Relaxed crystal structures

NaGaSnP2 (P63mc), relaxed in r2SCAN+rVV10:
{"group": "P6_3mc", "cell": {"a": 3.844, "c": 17.706}, "sites": [["Na", "2a", 0, 0, 0], ["P", "2b", "1/3", "2/3", 0.1126], ["Ga", "2b", "1/3", "2/3", 0.6588], ["Sn", "2b", "1/3", "2/3", 0.8107], ["P", "2b", "1/3", "2/3", 0.3824]]}

CaZnSnP2 (P63mc), relaxed in r2SCAN+rVV10:
{"group": "P6_3mc", "cell": {"a": 3.946, "c": 16.736}, "sites": [["Ca", "2a", 0, 0, 0], ["P", "2b", "1/3", "2/3", 0.1027], ["Zn", "2b", "1/3", "2/3", 0.642], ["Sn", "2b", "1/3", "2/3", 0.8032], ["P", "2b", "1/3", "2/3", 0.3824]]}

KGa3SnP4 (P3m1), relaxed in r2SCAN+rVV10:
{"group": "P3m1", "cell": {"a": 3.874, "c": 15.749}, "sites": [["K", "1a", 0, 0, 0], ["P", "1b", "1/3", "2/3", 0.1437], ["Ga", "1c", "2/3", "1/3", 0.1952], ["P", "1c", "2/3", "1/3", 0.3469], ["Ga", "1a", 0, 0, 0.3934], ["P", "1a", 0, 0, 0.5456], ["Ga", "1b", "1/3", "2/3", 0.593], ["Sn", "1b", "1/3", "2/3", 0.7628], ["P", "1c", "2/3", "1/3", 0.8411]]}

NaGa3SnP4 (P3m1), relaxed in r2SCAN+rVV10:
{"group": "P3m1", "cell": {"a": 3.847, "c": 15.138}, "sites": [["Na", "1a", 0, 0, 0], ["P", "1b", "1/3", "2/3", 0.1249], ["Ga", "1c", "2/3", "1/3", 0.1804], ["P", "1c", "2/3", "1/3", 0.3378], ["Ga", "1a", 0, 0, 0.3874], ["P", "1a", 0, 0, 0.5453], ["Ga", "1b", "1/3", "2/3", 0.5958], ["Sn", "1b", "1/3", "2/3", 0.7722], ["P", "1c", "2/3", "1/3", 0.8548]]}

LiGa3SnP4 (P3m1), relaxed in r2SCAN+rVV10:
{"group": "P3m1", "cell": {"a": 3.837, "c": 14.99}, "sites": [["Li", "1a", 0, 0, 0], ["P", "1b", "1/3", "2/3", 0.0953], ["Ga", "1c", "2/3", "1/3", 0.1551], ["P", "1c", "2/3", "1/3", 0.3125], ["Ga", "1a", 0, 0, 0.364], ["P", "1a", 0, 0, 0.5219], ["Ga", "1b", "1/3", "2/3", 0.5743], ["Sn", "1b", "1/3", "2/3", 0.7519], ["P", "1a", 0, 0, 0.8324]]}

NaLiGa6Sn2P8 (P3m1), relaxed in r2SCAN+rVV10:
{"group": "P3m1", "cell": {"a": 3.842, "c": 30.159}, "sites": [["Li", "1a", 0, 0, -0.0011], ["P", "1b", "1/3", "2/3", 0.048], ["Ga", "1c", "2/3", "1/3", 0.0772], ["P", "1c", "2/3", "1/3", 0.1558], ["Ga", "1a", 0, 0, 0.1811], ["P", "1a", 0, 0, 0.2599], ["Ga", "1b", "1/3", "2/3", 0.2857], ["Sn", "1b", "1/3", "2/3", 0.374], ["P", "1c", "2/3", "1/3", 0.4153], ["Na", "1a", 0, 0, 0.4899], ["P", "1b", "1/3", "2/3", 0.551], ["Ga", "1c", "2/3", "1/3", 0.5794], ["P", "1c", "2/3", "1/3", 0.6579], ["Ga", "1a", 0, 0, 0.6832], ["P", "1a", 0, 0, 0.762], ["Ga", "1b", "1/3", "2/3", 0.7878], ["Sn", "1b", "1/3", "2/3", 0.8762], ["P", "1a", 0, 0, 0.9164]]}

NaLi2Ga9Sn3P12 (P3m1), relaxed in r2SCAN+rVV10:
{"group": "P3m1", "cell": {"a": 3.84, "c": 45.17}, "sites": [["Li", "1a", 0, 0, 0], ["P", "1b", "1/3", "2/3", 0.0324], ["Ga", "1c", "2/3", "1/3", 0.052], ["P", "1c", "2/3", "1/3", 0.1044], ["Ga", "1a", 0, 0, 0.1214], ["P", "1a", 0, 0, 0.1739], ["Ga", "1b", "1/3", "2/3", 0.1912], ["Sn", "1b", "1/3", "2/3", 0.2502], ["P", "1a", 0, 0, 0.277], ["Li", "1a", 0, 0, 0.3323], ["P", "1b", "1/3", "2/3", 0.3647], ["Ga", "1c", "2/3", "1/3", 0.3843], ["P", "1c", "2/3", "1/3", 0.4367], ["Ga", "1a", 0, 0, 0.4537], ["P", "1a", 0, 0, 0.5063], ["Ga", "1b", "1/3", "2/3", 0.5236], ["Sn", "1b", "1/3", "2/3", 0.5825], ["P", "1c", "2/3", "1/3", 0.61], ["Na", "1a", 0, 0, 0.6602], ["P", "1b", "1/3", "2/3", 0.7008], ["Ga", "1c", "2/3", "1/3", 0.7198], ["P", "1c", "2/3", "1/3", 0.7722], ["Ga", "1a", 0, 0, 0.7892], ["P", "1a", 0, 0, 0.8417], ["Ga", "1b", "1/3", "2/3", 0.8589], ["Sn", "1b", "1/3", "2/3", 0.9179], ["P", "1a", 0, 0, 0.9447]]}

LiGa3SnP4 (P3m1), relaxed in r2SCAN+rVV10:
{"group": "P3m1", "cell": {"a": 3.833, "c": 14.805}, "sites": [["Li", "1a", 0, 0, 0], ["P", "1b", "1/3", "2/3", 0.0978], ["Ga", "1c", "2/3", "1/3", 0.1584], ["P", "1c", "2/3", "1/3", 0.3177], ["Ga", "1a", 0, 0, 0.3702], ["P", "1a", 0, 0, 0.53], ["Ga", "1b", "1/3", "2/3", 0.5824], ["P", "1b", "1/3", "2/3", 0.7414], ["Sn", "1c", "2/3", "1/3", 0.8286]]}

LiGa3SnP4 (R3m), relaxed in r2SCAN+rVV10:
{"group": "R3m", "cell": {"a": 3.842, "c": 45.207}, "sites": [["Li", "3a", 0, 0, 0], ["P", "3a", 0, 0, 0.3645], ["Ga", "3a", 0, 0, 0.7178], ["P", "3a", 0, 0, 0.7699], ["Ga", "3a", 0, 0, 0.1204], ["P", "3a", 0, 0, 0.1726], ["Ga", "3a", 0, 0, 0.5231], ["P", "3a", 0, 0, 0.5751], ["Sn", "3a", 0, 0, 0.9367]]}

LiGa3SnP4 (P63mc), relaxed in r2SCAN+rVV10:
{"group": "P6_3mc", "cell": {"a": 3.841, "c": 29.959}, "sites": [["Li", "2b", "1/3", "2/3", 0], ["P", "2a", 0, 0, 0.0476], ["Ga", "2b", "2/3", "1/3", 0.0775], ["P", "2b", "2/3", "1/3", 0.1562], ["Ga", "2b", "1/3", "2/3", 0.182], ["P", "2b", "1/3", "2/3", 0.261], ["Ga", "2a", 0, 0, 0.2873], ["Sn", "2a", 0, 0, 0.3759], ["P", "2b", "2/3", "1/3", 0.4161]]}
